Relaxed point defects in SmZnAsO (R-3m)

Each is one defect in a periodic cell, named by the atoms that it adds and removes. Nearby atoms may have rearranged, and its site needn't be the most stable one. Unless it was free, the lattice is the bulk crystal's, which may come from another functional.

O in place of one Zn atom (As14O15Sm14Zn13, charge -4), relaxed in r2SCAN:
56
Lattice="-9.9446 -3.4449 0 -7.9557 6.8898 0 -1.9889 -1.1483 -10.7127" pbc="T T T"
O -13.896 1.232 -9.871
O -9.976 1.2 -9.88
O -12.032 4.545 -9.852
O -7.974 -2.15 -9.816
O -11.93 -2.095 -9.838
O -17.739 1.175 -9.816
O -6.014 1.223 -9.849
Sm -10.039 -3.398 -9.352
Sm -3.882 0.021 -9.371
Sm -9.914 3.686 -9.386
Sm -15.853 0.048 -9.335
Sm -11.923 0.113 -9.316
Sm -7.987 0.112 -9.321
Sm -13.985 3.543 -9.308
As -1.998 -0.969 -7.292
As -13.916 -1.114 -7.143
As -9.95 -1.116 -7.135
As -5.94 -1.054 -7.149
As -15.945 2.374 -7.138
As -11.917 2.391 -7.148
As -8.002 2.389 -7.145
Zn -9.957 3.808 -6.307
Zn -11.925 0.046 -6.205
Zn -7.965 0.037 -6.208
Zn -15.9 0.069 -6.23
Zn -13.926 3.526 -6.209
Zn -10.051 -3.451 -6.127
Zn -3.872 -0.006 -6.118
Zn -5.88 -1.163 -4.558
Zn -12.077 2.142 -4.608
Zn -7.764 2.153 -4.603
Zn -15.943 2.337 -4.56
Zn -9.949 -1.216 -4.549
Zn -3.993 2.171 -4.55
As -9.918 3.062 -4.042
As -5.941 3.467 -3.659
As -10.005 -3.513 -3.632
As -11.965 -0.092 -3.629
As -7.918 -0.095 -3.643
As -3.876 -0.095 -3.616
As -13.908 3.432 -3.633
O -9.967 3.679 -2.29
Sm -5.932 -1.032 -1.467
Sm -11.847 2.415 -1.501
Sm -8.071 2.358 -1.518
Sm -4.033 2.381 -1.474
Sm -9.84 5.813 -1.478
Sm -9.954 -1.262 -1.444
Sm -15.963 2.429 -1.44
O -2.126 1.317 -0.954
O -7.824 -2.139 -0.95
O -13.887 1.212 -0.931
O -9.973 1.156 -0.93
O -6.009 1.246 -0.922
O -7.797 4.538 -0.927
O -12.056 4.675 -0.868

O in place of one Zn atom (As14O15Sm14Zn13, charge -3, atomic moments summing to 0.5 μB), relaxed in r2SCAN:
56
Lattice="-9.9446 -3.4449 0 -7.9557 6.8898 0 -1.9889 -1.1483 -10.7127" pbc="T T T"
O -11.93 -2.143 -9.852
O -13.896 1.227 -9.882
O -9.981 1.221 -9.876
O -12 4.591 -9.873
O -7.97 -2.162 -9.816
O -17.78 1.2 -9.83
O -6.001 1.22 -9.849
Sm -9.92 3.624 -9.357
Sm -9.992 -3.376 -9.32
Sm -3.925 0.044 -9.345
Sm -15.868 0.059 -9.33
Sm -11.928 0.093 -9.315
Sm -7.983 0.111 -9.312
Sm -13.962 3.54 -9.309
As -1.997 -0.972 -7.312
As -11.915 2.389 -7.154
As -13.92 -1.112 -7.144
As -9.951 -1.112 -7.138
As -5.942 -1.057 -7.147
As -15.942 2.378 -7.141
As -7.999 2.391 -7.142
Zn -9.96 3.824 -6.292
Zn -11.926 0.047 -6.21
Zn -7.966 0.038 -6.208
Zn -15.897 0.077 -6.228
Zn -13.924 3.523 -6.212
Zn -10.061 -3.454 -6.119
Zn -3.866 -0.009 -6.117
Zn -9.95 -1.218 -4.555
Zn -5.889 -1.165 -4.562
Zn -12.075 2.144 -4.612
Zn -7.752 2.155 -4.601
Zn -3.994 2.173 -4.554
Zn -15.944 2.343 -4.565
As -9.913 3.052 -4.044
As -5.936 3.472 -3.652
As -10.005 -3.51 -3.624
As -11.966 -0.089 -3.631
As -7.919 -0.091 -3.64
As -3.893 -0.092 -3.616
As -13.901 3.433 -3.634
O -9.967 3.663 -2.282
Sm -9.953 -1.206 -1.465
Sm -5.951 -1.038 -1.471
Sm -15.921 2.402 -1.458
Sm -11.845 2.41 -1.511
Sm -8.06 2.383 -1.518
Sm -4.019 2.363 -1.48
Sm -9.892 5.794 -1.511
O -7.865 -2.18 -0.926
O -9.958 1.139 -0.934
O -13.902 1.206 -0.931
O -6.003 1.243 -0.912
O -2.082 1.29 -0.935
O -7.817 4.598 -0.91
O -12.053 4.684 -0.874

As in place of one Sm atom (As15O14Sm13Zn14, charge -3, atomic moments summing to 0.6 μB), relaxed in r2SCAN:
56
Lattice="-9.9446 -3.4449 0 -7.9557 6.8898 0 -1.9889 -1.1483 -10.7127" pbc="T T T"
O -11.911 -2.311 -9.852
O -5.994 1.18 -9.852
O -7.984 -2.246 -9.832
O -13.866 1.108 -9.843
O -9.973 1.088 -9.81
O -17.773 1.218 -9.837
O -11.789 4.494 -9.452
Sm -13.864 3.496 -9.366
Sm -9.925 -3.428 -9.283
Sm -3.963 -0.075 -9.281
Sm -15.857 0.015 -9.314
Sm -11.921 -0.02 -9.292
Sm -7.94 0.011 -9.318
Sm -9.849 3.448 -9.301
As -13.903 -1.188 -7.195
As -5.974 -1.156 -7.182
As -15.89 2.302 -7.175
As -7.94 2.299 -7.151
As -9.891 5.735 -7.175
As -9.934 -1.179 -7.135
As -11.887 2.267 -7.136
Zn -3.89 -0.071 -6.223
Zn -11.923 -0.009 -6.199
Zn -7.954 0.003 -6.216
Zn -13.881 3.43 -6.246
Zn -5.929 3.449 -6.232
Zn -9.998 -3.504 -6.12
Zn -9.928 3.543 -6.149
Zn -9.957 -1.173 -4.591
Zn -6.013 -1.183 -4.625
Zn -13.932 -1.139 -4.636
Zn -15.897 2.308 -4.615
Zn -11.922 2.265 -4.599
Zn -7.953 2.295 -4.59
As -4.073 0.043 -3.757
As -7.965 0.004 -3.652
As -13.902 3.44 -3.676
As -5.96 3.465 -3.676
As -9.872 -3.422 -3.604
As -11.944 -0.03 -3.634
As -9.945 3.386 -3.625
Zn -9.943 5.74 -3.411
Sm -9.895 -1.163 -1.476
Sm -5.936 -1.102 -1.469
Sm -11.925 2.243 -1.485
Sm -15.864 2.303 -1.464
Sm -7.985 2.337 -1.458
Sm -4.06 2.254 -1.484
As -2.86 -0.478 -1.095
O -7.936 -2.265 -0.913
O -13.896 1.13 -0.933
O -9.941 1.11 -0.913
O -6.066 1.201 -0.935
O -1.953 1.313 -0.917
O -12.226 4.373 -0.898
O -7.565 4.417 -0.825
